Relaxed point defects in SrBi4S7 (Cm)

Each is one defect in a periodic cell, named by the atoms that it adds and removes. Nearby atoms may have rearranged, and its site needn't be the most stable one. Unless it was free, the lattice is the bulk crystal's, which may come from another functional.

S in place of one Sr atom (Bi20S36Sr4, charge -2), loosely relaxed in r2SCAN+rVV10:
60
Lattice="-2.5747 0 11.2819 6.975 -10.063 -0.0155 6.975 10.063 -0.0155" pbc="T T T"
Sr 7.013 6.212 -0.002
S 5.137 -4.139 0.806
S 5.176 0.011 0.858
S 11.965 1.971 0.912
S 5.12 4.066 0.86
S 11.906 -2.061 1.042
Bi 10.343 3.993 2.032
Bi 10.264 -4.013 2.12
Bi 3.324 1.959 2.086
Bi 10.266 -0.011 2.175
S 1.51 -0.055 2.364
S 8.434 -6.167 2.47
Bi 3.315 -1.956 2.496
S 8.441 2.061 2.499
S 8.444 -2.029 2.562
S 8.508 6.147 2.576
S 6.097 -8.036 4.343
S 6.197 -3.953 4.448
S 6.142 4.153 4.441
S 6.203 0.025 4.482
S 6.095 8.092 4.634
S 3.207 -6.022 5.105
Bi 7.939 -5.984 5.091
Bi 0.808 0.045 5.06
S 10.036 0.095 5.123
Bi 7.965 2.048 5.142
S 3.215 2.072 5.13
S 3.139 -1.94 5.181
S 3.046 5.995 5.152
Bi 7.766 6.14 5.218
Bi 7.974 -1.968 5.253
Bi 4.606 -7.922 6.533
Bi 4.696 -3.972 6.64
Bi 4.563 4.076 6.576
Bi 4.681 0.12 6.656
Bi 4.769 8.251 7.369
S -0.492 0.215 7.514
S 6.28 -5.987 7.554
S 6.305 -1.987 7.602
S 6.282 2.081 7.57
S 6.274 6.05 7.683
S 9.689 -0.055 8.642
S 2.895 -6.229 8.68
S 2.945 -2.074 8.698
S 2.912 2.035 8.709
S 2.86 6.072 8.757
Bi 1.399 -4.129 9.649
Bi 1.37 0.016 9.728
Bi 8.279 -2.033 9.802
Bi 8.252 1.927 9.755
Bi 1.28 3.995 9.766
S 5.013 8.81 10.096
S 6.509 -4.134 10.948
S -0.185 -2.085 10.886
S -0.28 1.957 10.909
S 6.557 4.08 10.909
S 6.519 -0.024 10.977
Sr 4.447 -6.292 11.171
Sr 4.435 -2.08 11.237
Sr 4.463 2.056 11.185

S in place of one Sr atom (Bi20S36Sr4, charge +1, atomic moments summing to 0.7 μB), loosely relaxed in r2SCAN+rVV10:
60
Lattice="-2.5747 0 11.2819 6.975 -10.063 -0.0155 6.975 10.063 -0.0155" pbc="T T T"
Sr 7.038 -1.998 -0.012
Sr 7.067 -6.143 0.168
S 5.099 0.04 0.806
S 5.144 -4.05 0.863
S 12.073 -1.987 0.88
S 5.196 4.058 0.869
S 11.971 2.062 0.98
Bi 3.374 -1.939 2.095
Bi 10.481 -4.004 2.209
Bi 10.337 0.008 2.208
Bi 10.299 4.01 2.231
S 1.789 0.24 2.261
S 8.864 -6.225 2.467
S 8.55 -2.046 2.541
S 8.479 2.006 2.54
S 8.481 6.086 2.465
Bi 3.737 1.946 2.863
S 6.057 -8.02 4.34
S 6.09 -4.012 4.322
S 6.043 7.947 4.256
S 6.046 0.015 4.459
S 6.031 3.978 4.465
Bi 0.842 -0.043 4.871
Bi 7.8 -6.024 5.059
Bi 7.901 -2.059 5.14
S 3.035 -2.011 5.148
Bi 7.879 6.018 5.07
S 3.048 -6.058 5.187
Bi 7.797 1.992 5.198
S 3.038 6.037 5.198
S 9.973 -0.002 5.31
S 2.949 1.943 5.393
Bi 4.636 -4.064 6.541
Bi 4.691 8.029 6.504
Bi 4.768 -8.061 6.679
Bi 4.621 -0.116 6.728
Bi 4.654 4.027 6.767
S -0.504 -0.099 7.3
S 6.372 -5.988 7.451
S 6.259 -2.075 7.585
S 6.26 6.025 7.584
S 6.249 1.981 7.661
S 2.904 -1.929 8.773
S 2.862 2.037 8.773
S 2.75 5.848 8.782
S 3.048 -6.081 8.868
S 10.238 0.014 8.916
Bi 1.281 -0.049 9.7
Bi 1.383 -4.016 9.759
Bi 8.328 2.157 9.837
Bi 1.349 3.969 9.824
Bi 8.207 -2.088 9.897
S 5.824 -8.361 10.004
S 4.501 -9.777 10.543
S -0.253 -2.069 10.915
S 6.652 4.038 10.94
S 6.641 -3.98 11.031
S 6.658 -0.015 11.018
Sr 4.485 6.154 11.144
Sr 4.498 2.023 11.188

S in place of one Sr atom (Bi20S36Sr4, charge -1, atomic moments summing to 0.7 μB), loosely relaxed in r2SCAN+rVV10:
60
Lattice="-2.5747 0 11.2819 6.975 -10.063 -0.0155 6.975 10.063 -0.0155" pbc="T T T"
Sr 7 6.164 0.009
S 5.125 -4.11 0.794
S 5.176 0.009 0.839
S 11.979 1.981 0.916
S 5.127 4.046 0.863
S 11.953 -2.051 0.997
Bi 10.361 3.996 2.029
Bi 10.28 -4.004 2.123
Bi 3.333 1.97 2.112
Bi 10.288 -0.004 2.168
S 1.52 -0.058 2.435
S 8.456 -6.138 2.492
S 8.456 -2.032 2.539
S 8.457 2.05 2.492
Bi 3.353 -1.948 2.582
S 8.541 6.17 2.56
S 6.12 -8.04 4.409
S 6.173 -3.971 4.448
S 6.142 4.138 4.414
S 6.177 0.027 4.462
S 6.092 8.097 4.601
S 3.188 -6.037 5.118
Bi 7.929 -5.99 5.115
Bi 0.836 0.046 5.101
S 10.043 0.079 5.128
Bi 7.955 2.041 5.129
S 3.186 2.063 5.137
S 3.123 -1.951 5.223
Bi 7.932 -1.968 5.223
S 3.072 6.033 5.152
Bi 7.769 6.122 5.206
Bi 4.569 -7.927 6.578
Bi 4.576 4.089 6.55
Bi 4.7 -3.991 6.661
Bi 4.687 0.124 6.669
Bi 4.688 8.167 7.138
S 6.279 -6.004 7.572
S 6.302 -1.988 7.602
S -0.585 0.121 7.583
S 6.275 2.09 7.579
S 6.264 6.053 7.639
S 9.72 -0.037 8.637
S 2.893 -6.184 8.698
S 2.927 -2.049 8.699
S 2.884 1.971 8.704
S 2.878 6.06 8.761
Bi 1.384 -4.109 9.656
Bi 1.386 0.026 9.736
Bi 8.297 -2.024 9.778
Bi 8.27 1.931 9.756
Bi 1.266 3.995 9.783
S 5.011 8.864 10.055
S 6.542 -4.131 10.941
S -0.249 -2.004 10.883
S -0.288 1.95 10.933
S 6.565 4.087 10.915
S 6.549 -0.024 10.973
Sr 4.452 -6.269 11.189
Sr 4.455 -2.076 11.212
Sr 4.478 2.044 11.169

S in place of one Bi atom (Bi19S36Sr5, charge +1), loosely relaxed in r2SCAN+rVV10:
60
Lattice="-2.5747 0 11.2819 6.975 -10.063 -0.0155 6.975 10.063 -0.0155" pbc="T T T"
S 5.122 0.003 0.526
S 5.139 -3.988 0.847
S 12.084 -1.975 0.815
S 12.08 1.975 0.817
S 5.14 3.984 0.849
Bi 10.331 0 2.095
Bi 10.35 -4.021 2.227
Bi 3.243 -2.043 2.172
Bi 3.244 2.043 2.17
Bi 10.348 4.015 2.226
S 8.515 -6.029 2.536
S 8.495 -2.047 2.475
S 1.485 0 2.54
S 8.491 2.044 2.472
S 8.517 6.026 2.536
S 6.157 -8.054 4.438
S 6.149 -4.044 4.4
S 6.135 -0.002 4.369
S 6.148 4.043 4.398
S 6.157 8.052 4.439
S 3.106 -6.063 5.105
Bi 7.867 -2.019 5.131
S 10.065 0 5.074
Bi 7.867 2.009 5.128
S 3.108 6.06 5.108
Bi 7.894 -6.074 5.201
S 3.06 -2.045 5.23
Bi 0.869 -0.005 5.246
S 3.062 2.042 5.226
Bi 7.896 6.065 5.201
Bi 4.648 -8.138 6.645
Bi 4.654 -4.128 6.555
Bi 4.639 -0.002 6.586
Bi 4.655 4.119 6.553
Bi 4.649 8.131 6.645
S 6.27 -6.094 7.577
S 6.183 -2.047 7.605
S -0.713 -0.003 7.633
S 6.186 2.037 7.607
S 6.268 6.086 7.576
S 2.888 -6.01 8.716
S 9.845 -0.001 8.667
S 2.888 6.012 8.716
S 2.681 -1.572 8.82
S 2.675 1.572 8.815
Bi 8.321 -2.029 9.656
Bi 8.325 2.027 9.655
Bi 1.211 -4.025 9.81
S 1.763 -0.001 9.84
Bi 1.213 4.024 9.812
S 6.658 -4.1 10.941
S 6.618 0.001 10.916
S 6.662 4.098 10.939
S -0.333 -2.044 10.995
S -0.33 2.042 10.993
Sr 4.569 -2.073 11.071
Sr -2.406 0.004 11.115
Sr 4.57 2.076 11.059
Sr 4.452 -6.071 11.211
Sr 4.453 6.063 11.212

Sr in place of one S atom (Bi20S34Sr6, charge +2), relaxed in r2SCAN+rVV10:
60
Lattice="-2.5747 0 11.2819 6.975 -10.063 -0.0155 6.975 10.063 -0.0155" pbc="T T T"
Sr 6.955 -6.089 0.046
Sr 13.907 -0.038 -0.028
S 5.077 -0.096 0.795
S 4.996 -4.059 0.936
S 12.017 -2.072 0.905
S 5.017 3.99 0.87
S 12.012 1.978 1.005
Bi 10.324 -4.117 1.954
Bi 3.073 -2.115 1.956
Bi 3.158 2.008 2.057
Bi 10.195 -0.021 2.223
Bi 10.18 3.99 2.162
S 8.467 -6.071 2.562
S 8.398 -2.023 2.569
S 1.408 -0.003 2.56
S 8.357 5.975 2.575
S 8.267 1.861 2.685
Sr 6.115 -0.415 3.362
S 6.395 -4.016 4.448
S 6.291 -8.05 4.535
S 6.225 4.052 4.636
S 6.333 8.098 4.552
S 3.733 -1.696 4.825
S 3.333 2.054 5.046
S 3.263 -5.967 5.123
S 3.368 6.107 5.06
S 10.18 -0.014 5.162
Bi 1.131 0.065 5.242
Bi 7.917 -6.092 5.257
Bi 7.867 6.006 5.319
Bi 8.389 -2.277 5.351
Bi 7.751 2.016 5.547
Bi 4.702 -3.758 6.458
Bi 4.59 -7.798 6.632
Bi 4.981 0.315 6.602
Bi 4.805 8.256 6.703
Bi 4.518 4.163 6.79
S 6.245 -5.892 7.545
S 6.418 -1.911 7.525
S -0.614 0.166 7.572
S 6.268 6.048 7.618
S 6.243 2.305 7.875
S 2.725 -2.122 8.525
S 9.817 -0.038 8.736
S 2.763 1.998 8.655
S 2.808 5.962 8.668
S 2.888 -6.127 8.786
Bi 1.189 -0.064 9.562
Bi 1.266 -4.12 9.697
Bi 8.247 -2.003 9.719
Bi 1.207 3.969 9.652
Bi 8.297 1.985 9.841
S -0.536 -2.052 10.764
S 6.503 -4.08 10.908
S -0.486 1.939 10.871
Sr 4.399 -2.1 10.97
S 6.532 -0.073 10.977
S 6.517 3.973 10.98
Sr 4.421 1.974 11.134
Sr 4.38 5.986 11.19

Sr in place of one S atom (Bi20S34Sr6, charge +4), loosely relaxed in r2SCAN+rVV10:
60
Lattice="-2.5747 0 11.2819 6.975 -10.063 -0.0155 6.975 10.063 -0.0155" pbc="T T T"
Sr 6.888 -2.069 0.14
Sr 6.891 2.069 0.142
S 11.873 -2.014 0.768
S 11.872 2.014 0.764
S 4.929 -4.13 0.974
S 4.929 4.132 0.971
S 5.023 0 1.153
Bi 10.194 -4.063 1.937
Bi 10.195 4.063 1.934
Bi 3.063 -2.072 2.009
Bi 3.061 2.074 2.011
Bi 10.178 -0.001 2.151
S 8.319 -6.01 2.498
S 1.355 0.001 2.493
S 8.321 6.01 2.495
S 8.274 -1.846 2.789
S 8.275 1.842 2.79
Sr 5.916 0.001 4.016
S 6.319 -8.067 4.509
S 6.497 -4.06 4.545
S 6.501 4.063 4.542
S 6.321 8.071 4.508
S 3.508 -5.96 4.942
S 3.52 5.969 4.944
S 3.56 -1.829 4.977
S 3.556 1.828 4.977
Bi 1.028 -0.002 5.145
S 10.318 -0.002 5.13
Bi 8.025 -6.113 5.199
Bi 8.033 6.111 5.194
Bi 8.583 -2.367 5.358
Bi 8.577 2.362 5.36
Bi 4.837 -3.784 6.561
Bi 4.841 3.781 6.557
Bi 4.868 -8.024 6.725
Bi 4.867 8.005 6.718
S 6.305 -1.653 7.185
Bi 4.155 -0.003 7.216
S 6.304 1.643 7.176
S 6.371 -5.964 7.56
S -0.525 -0.004 7.637
S 6.377 5.956 7.56
S 2.69 -6.152 8.573
S 2.69 6.149 8.571
S 9.74 0.001 8.667
S 2.881 -2.02 8.812
S 2.884 2.019 8.812
Bi 8.108 -1.935 9.615
Bi 8.106 1.934 9.613
Bi 1.192 -4.125 9.664
Bi 1.19 4.125 9.663
Bi 1.205 0 9.789
S 6.393 -4.048 10.805
S -0.52 -2.011 10.81
S -0.52 2.01 10.81
S 6.392 4.049 10.806
S 6.347 -0.002 11.001
Sr 4.284 -6.081 11.119
Sr 4.284 6.082 11.117
Sr 11.259 0 11.173

Sr in place of one S atom (Bi20S34Sr6, charge -2), loosely relaxed in r2SCAN+rVV10:
60
Lattice="-2.5747 0 11.2819 6.975 -10.063 -0.0155 6.975 10.063 -0.0155" pbc="T T T"
S 5.018 -4.027 0.908
S 12.057 -2.026 0.882
S 5.064 0.005 0.898
S 12.054 2.018 0.868
S 5.012 4.042 0.915
Bi 3.083 -2.086 2
Bi 3.111 2.062 2.002
Bi 10.212 -3.977 2.101
Bi 10.163 0 2.139
Bi 10.204 3.964 2.132
S 1.408 -0.001 2.504
S 8.423 -5.97 2.557
S 8.413 5.948 2.567
S 8.388 -1.926 2.684
S 8.372 1.919 2.691
Sr 5.858 -0.145 3.701
S 6.394 -7.993 4.527
S 6.409 7.981 4.526
S 6.515 -3.882 4.632
S 6.478 3.925 4.61
S 3.524 -1.91 4.865
S 3.512 1.898 4.871
S 3.488 -5.915 4.983
S 10.477 -0.009 5.008
S 3.497 5.917 4.951
Bi 7.984 -5.977 5.341
Bi 1.091 -0.005 5.274
Bi 7.969 5.972 5.375
Bi 7.835 1.808 5.6
Bi 7.979 -1.824 5.672
Bi 4.552 -7.973 6.471
Bi 4.697 -3.977 6.55
Bi 4.675 3.998 6.544
Bi 4.544 7.986 6.466
Bi 4.598 0.031 6.753
S 6.292 -5.985 7.547
S -0.63 0.002 7.521
S 6.277 5.97 7.561
S 6.21 -1.993 7.787
S 6.175 2.023 7.802
S 9.798 -0.005 8.649
S 2.887 -6.008 8.72
S 2.762 -2.093 8.665
S 2.759 2.105 8.69
S 2.873 5.998 8.718
Bi 1.175 0.004 9.517
Bi 1.263 -4.068 9.697
Bi 8.252 -2.031 9.708
Bi 8.256 2.03 9.701
Bi 1.249 4.067 9.695
S -0.531 -2.007 10.76
S -0.533 2.001 10.769
S 6.478 -3.982 10.898
S 6.527 0.004 10.902
S 6.501 3.985 10.918
Sr 4.403 -2.009 11.169
Sr 11.334 -0.004 11.163
Sr 4.408 2.024 11.199
Sr 4.403 6.013 11.238
Sr 4.398 -6.015 11.25

Sr in place of one S atom (Bi20S34Sr6, charge -4), loosely relaxed in r2SCAN+rVV10:
60
Lattice="-2.5747 0 11.2819 6.975 -10.063 -0.0155 6.975 10.063 -0.0155" pbc="T T T"
S 12.065 2.01 0.848
S 5.016 -4.05 0.9
S 12.07 -2.012 0.869
S 5.049 -0.008 0.889
S 5.001 4.059 0.898
Bi 3.072 -2.06 2.031
Bi 3.1 2.049 2.034
Bi 10.18 -3.997 2.104
Bi 10.162 -0.001 2.092
Bi 10.185 3.984 2.099
S 8.417 -5.967 2.548
S 1.401 0.005 2.491
S 8.417 5.946 2.553
S 8.392 -1.906 2.675
S 8.383 1.904 2.68
Sr 5.939 -0.14 3.68
S 6.394 -8.015 4.509
S 6.433 7.982 4.518
S 6.529 3.861 4.641
S 6.564 -3.743 4.682
S 3.489 -1.887 4.833
S 3.513 1.89 4.829
S 3.545 -5.898 4.922
S 10.546 -0.024 4.922
S 3.512 5.934 4.93
Bi 0.952 0.018 5.347
Bi 7.895 -6.002 5.376
Bi 7.932 5.99 5.398
Bi 7.913 1.721 5.664
Bi 8.028 -1.722 5.785
Bi 4.457 -7.971 6.43
Bi 4.533 7.976 6.444
Bi 4.68 -3.927 6.481
Bi 4.635 3.956 6.456
Bi 4.627 0.013 6.692
S -0.675 0.007 7.546
S 6.238 -5.986 7.552
S 6.255 5.977 7.562
S 6.204 -1.973 7.806
S 6.198 2.003 7.772
S 2.86 -6.043 8.705
S 2.771 -2.117 8.688
S 9.781 -0.003 8.65
S 2.784 2.108 8.72
S 2.868 6.037 8.717
Bi 1.194 0.004 9.503
Bi 1.238 -4.059 9.671
Bi 8.246 -2.036 9.703
Bi 8.234 2.028 9.682
Bi 1.235 4.056 9.658
S -0.528 -2.017 10.724
S -0.518 2.007 10.718
S 6.457 -3.981 10.871
S 6.485 0.003 10.869
S 6.457 3.975 10.875
Sr 11.365 0.001 11.128
Sr 4.403 -6.028 11.222
Sr 4.39 -2.017 11.188
Sr 4.386 2.02 11.233
Sr 4.4 6.02 11.23

Sr in place of one S atom (Bi20S34Sr6, charge +3, atomic moments summing to 0.7 μB), loosely relaxed in r2SCAN+rVV10:
60
Lattice="-2.5747 0 11.2819 6.975 -10.063 -0.0155 6.975 10.063 -0.0155" pbc="T T T"
Sr 6.916 -6.057 0.108
Sr 6.933 -2.027 0.079
Sr 6.957 2.071 0.171
S 11.938 -2.066 0.563
S 4.964 4.158 0.884
S 4.971 -4.02 0.973
S 11.976 1.987 0.985
S 5.032 -0.022 1.076
Bi 10.269 -4.056 1.893
Bi 2.974 -2.147 1.967
Bi 3.146 2.047 2.003
Bi 10.205 0.002 2.186
Bi 10.218 4.012 2.161
S 8.242 5.92 2.429
S 1.382 0.047 2.503
S 8.477 -6.011 2.604
S 8.47 1.949 2.733
S 8.265 -1.838 2.787
Sr 5.738 -0.452 3.953
S 6.28 -8.047 4.527
S 6.514 -4.118 4.533
S 6.371 8.093 4.478
S 6.42 3.884 4.555
S 3.678 6.004 4.818
S 3.327 -2.057 4.918
S 10.334 -0.072 5.111
S 3.747 1.616 5.065
Bi 8.046 5.964 5.128
S 3.373 -5.883 5.151
Bi 1.056 -0.032 5.173
Bi 7.917 -6.159 5.333
Bi 8.663 -2.394 5.349
Bi 8.003 1.906 5.503
Bi 4.774 -3.772 6.488
Bi 4.629 -7.984 6.649
Bi 4.729 4.04 6.56
Bi 4.933 8.076 6.669
S 6.366 -1.409 6.791
Bi 4.339 0.304 7.334
S 6.271 -6.018 7.551
S -0.554 0.069 7.613
S 6.35 5.934 7.597
S 6.234 2.092 7.736
S 2.582 6.12 8.388
S 9.775 0.044 8.656
S 2.887 -6.107 8.812
S 2.898 -1.998 8.779
S 2.836 2.078 8.877
Bi 8.109 -1.869 9.516
Bi 1.104 4.135 9.627
Bi 1.312 -4.124 9.735
Bi 1.219 -0.032 9.742
Bi 8.23 2.034 9.814
S 6.39 -4.025 10.785
S -0.543 -2.016 10.757
Sr 4.334 6.016 10.832
S -0.489 2.032 10.866
S 6.422 0.01 10.976
S 6.526 4.033 10.952
Sr 11.302 0.009 11.168

Sr in place of one S atom (Bi20S34Sr6, charge +1, atomic moments summing to 0.7 μB), relaxed in r2SCAN+rVV10:
60
Lattice="-2.5747 0 11.2819 6.975 -10.063 -0.0155 6.975 10.063 -0.0155" pbc="T T T"
Sr 7.004 1.93 -0.013
S 12.063 -2.094 0.84
S 5.036 -4.047 0.944
S 5.088 -0.114 0.948
S 12.047 1.971 0.913
S 5.026 3.952 0.865
Bi 10.293 -4.066 2.043
Bi 2.987 -2.147 1.95
Bi 3.187 2.014 2.06
Bi 10.217 3.92 2.148
Bi 10.244 -0.06 2.198
S 8.451 -6.027 2.519
S 1.388 0.001 2.497
S 8.335 5.892 2.516
S 8.502 -2.047 2.574
S 8.399 1.867 2.662
Sr 5.953 -0.991 3.554
S 6.283 -7.949 4.482
S 6.335 8.094 4.481
S 6.452 -3.784 4.607
S 6.248 4.025 4.559
S 3.422 -1.824 4.952
S 3.356 6.115 5.005
S 3.366 -5.852 5.097
S 10.344 0.069 5.111
S 3.204 2.128 5.054
Bi 7.996 -5.995 5.214
Bi 1.043 0.089 5.186
Bi 7.924 6.008 5.242
Bi 7.587 1.875 5.448
Bi 8.28 -1.97 5.745
Bi 4.608 -7.78 6.56
Bi 4.679 -3.789 6.564
Bi 4.78 8.295 6.612
Bi 4.757 0.445 6.669
Bi 4.557 4.34 6.666
S 6.311 -5.89 7.527
S 6.267 -1.734 7.629
S -0.585 0.16 7.582
S 6.333 6.095 7.577
S 6.227 2.28 7.804
S 2.786 -2.126 8.638
S 2.828 5.91 8.646
S 2.888 -6.093 8.741
S 9.802 -0.075 8.65
S 2.831 1.891 8.738
Bi 1.227 -0.084 9.618
Bi 1.294 -4.128 9.714
Bi 8.235 -2.035 9.715
Bi 1.238 3.954 9.661
Bi 8.285 1.968 9.764
S -0.558 -2.099 10.775
S 6.54 -4.108 10.86
S 6.582 -0.067 10.938
S -0.467 1.936 10.883
S 6.541 3.924 10.952
Sr 4.458 -2.091 11.086
Sr 4.377 5.921 11.143
Sr 11.34 -0.048 11.158
Sr 4.399 -6.081 11.262

Sr in place of one S atom (Bi20S34Sr6, charge -1, atomic moments summing to 0.6 μB), loosely relaxed in r2SCAN+rVV10:
60
Lattice="-2.5747 0 11.2819 6.975 -10.063 -0.0155 6.975 10.063 -0.0155" pbc="T T T"
Sr 6.993 -5.953 0.028
Sr 7.034 2.013 0.069
S 12.134 -2.019 0.849
S 12.07 2.055 0.789
S 5.099 -0.038 0.903
S 5.043 4.005 0.93
S 5.13 -3.839 0.956
Bi 2.885 -2.08 1.901
Bi 10.299 0.036 2.125
Bi 3.211 2.054 2.119
Bi 10.254 3.982 2.139
Bi 10.306 -3.981 2.216
S 8.555 -1.939 2.526
S 1.34 0.065 2.473
S 8.356 5.905 2.516
S 8.489 -5.951 2.602
S 8.55 1.985 2.645
Sr 5.859 -1.392 3.368
S 6.332 -7.956 4.49
S 6.287 4.066 4.508
S 6.385 7.979 4.502
S 6.608 -3.72 4.859
S 3.378 -1.955 4.909
S 3.447 -5.903 5.034
S 10.516 -0.06 5.026
S 3.202 2.071 5.045
S 3.34 6.083 5.09
Bi 0.977 0.027 5.206
Bi 8.041 -5.985 5.348
Bi 7.215 1.273 5.287
Bi 7.934 5.905 5.32
Bi 8.158 -1.636 6.07
Bi 4.579 -7.955 6.484
Bi 4.666 4.145 6.544
Bi 4.71 8.121 6.544
Bi 4.673 -3.999 6.635
Bi 4.534 0.086 6.586
S 6.295 -6.012 7.584
S -0.619 0.113 7.557
S 6.364 5.986 7.604
S 6.163 2.018 7.67
S 6.075 -1.874 7.889
S 2.675 -2.009 8.556
S 9.767 -0.022 8.577
S 2.937 -5.931 8.736
S 2.85 5.967 8.704
S 2.844 2.013 8.806
Bi 1.22 0.051 9.62
Bi 8.253 2.049 9.64
Bi 1.293 -4.03 9.71
Bi 1.259 4.022 9.743
Bi 8.28 -2.065 9.762
S -0.603 -2.028 10.71
Sr 4.528 -1.961 10.868
S 6.637 0.072 10.902
S -0.486 2.039 10.904
S 6.561 3.997 10.888
S 6.58 -4.019 10.952
Sr 11.343 0.045 11.059
Sr 4.389 5.957 11.17

Sr in place of one S atom (Bi20S34Sr6, charge -3, atomic moments summing to 0.7 μB), loosely relaxed in r2SCAN+rVV10:
60
Lattice="-2.5747 0 11.2819 6.975 -10.063 -0.0155 6.975 10.063 -0.0155" pbc="T T T"
S 5.025 -4.039 0.907
S 12.069 -2.023 0.881
S 5.064 -0.001 0.894
S 12.065 2.014 0.863
S 5.015 4.049 0.91
Bi 3.085 -2.078 2.015
Bi 3.113 2.057 2.021
Bi 10.201 -3.987 2.109
Bi 10.169 0 2.128
Bi 10.2 3.97 2.126
S 1.414 0 2.501
S 8.426 -5.971 2.558
S 8.42 5.947 2.566
S 8.392 -1.913 2.692
S 8.377 1.908 2.696
Sr 5.881 -0.145 3.701
S 6.411 -8.005 4.524
S 6.428 7.982 4.526
S 6.527 -3.81 4.647
S 6.494 3.891 4.624
S 3.502 -1.9 4.851
S 3.503 1.894 4.854
S 3.502 5.928 4.943
S 3.51 -5.913 4.961
S 10.509 -0.014 4.977
Bi 1.039 0.001 5.314
Bi 7.952 -5.981 5.363
Bi 7.954 5.977 5.39
Bi 7.867 1.773 5.626
Bi 7.997 -1.783 5.72
Bi 4.539 -7.974 6.455
Bi 4.686 -3.954 6.518
Bi 4.651 3.98 6.506
Bi 4.554 7.985 6.459
Bi 4.601 0.022 6.741
S -0.647 0.003 7.533
S 6.271 -5.981 7.554
S 6.267 5.972 7.567
S 6.207 -1.98 7.802
S 6.18 2.015 7.796
S 2.877 -6.029 8.717
S 2.769 -2.108 8.684
S 9.789 -0.006 8.652
S 2.77 2.109 8.71
S 2.872 6.016 8.724
Bi 1.19 0.003 9.52
Bi 1.254 -4.069 9.694
Bi 8.252 -2.034 9.713
Bi 8.248 2.027 9.698
Bi 1.244 4.064 9.689
S -0.528 -2.011 10.741
S -0.526 2.001 10.742
S 6.468 -3.98 10.89
S 6.508 0.002 10.895
S 6.482 3.978 10.904
Sr 4.404 -6.023 11.24
Sr 4.399 -2.013 11.181
Sr 11.349 -0.003 11.152
Sr 4.401 2.02 11.212
Sr 4.407 6.015 11.237

Bi in place of one S atom (Bi21S34Sr5, charge -1), loosely relaxed in r2SCAN+rVV10:
60
Lattice="-2.5747 0 11.2819 6.975 -10.063 -0.0155 6.975 10.063 -0.0155" pbc="T T T"
S 12.104 -2.021 0.83
S 5.089 -0.001 0.772
S 12.104 2.02 0.828
S 5.121 -4.019 0.857
S 5.121 4.018 0.857
Bi 10.323 -4.019 2.157
Bi 3.3 -2.035 2.168
Bi 10.305 -0.002 2.158
Bi 3.303 2.032 2.169
Bi 10.322 4.018 2.156
S 8.491 -6.025 2.512
S 1.526 -0.001 2.529
S 8.534 2.025 2.549
S 8.488 6.023 2.511
S 8.535 -2.028 2.552
Bi 5.946 -0.002 4.095
S 6.193 -8.03 4.426
S 6.193 8.03 4.424
S 6.208 -3.998 4.461
S 6.203 4 4.459
S 3.26 -5.948 5.07
S 3.084 -2.05 5.143
S 10.205 0 5.069
S 3.085 2.046 5.142
S 3.256 5.95 5.073
Bi 7.912 -6.037 5.204
Bi 0.89 -0.003 5.205
Bi 7.911 6.031 5.203
Bi 7.825 -2.002 5.27
Bi 7.823 1.997 5.267
Bi 4.589 -8.049 6.556
Bi 4.638 -4.052 6.61
Bi 4.637 4.053 6.612
Bi 4.591 8.049 6.556
Bi 4.525 -0.001 6.722
S -0.749 -0.001 7.549
S 6.271 -6.063 7.576
S 6.236 -1.986 7.627
S 6.235 1.981 7.625
S 6.271 6.058 7.577
S 2.871 -6.031 8.69
S 2.863 -2.057 8.74
S 9.849 0 8.681
S 2.862 2.056 8.737
S 2.869 6.029 8.691
Bi 1.301 -4.032 9.725
Bi 8.271 -2.016 9.694
Bi 1.299 0 9.673
Bi 8.271 2.015 9.692
Bi 1.3 4.028 9.725
S 6.597 -4.016 10.937
S -0.377 -2.008 10.948
S 6.601 -0.001 10.931
S -0.379 2.005 10.949
S 6.595 4.014 10.935
Sr 4.471 -6.03 11.165
Sr 4.482 -2.019 11.196
Sr -2.513 -0.002 11.195
Sr 4.481 2.017 11.193
Sr 4.47 6.031 11.165
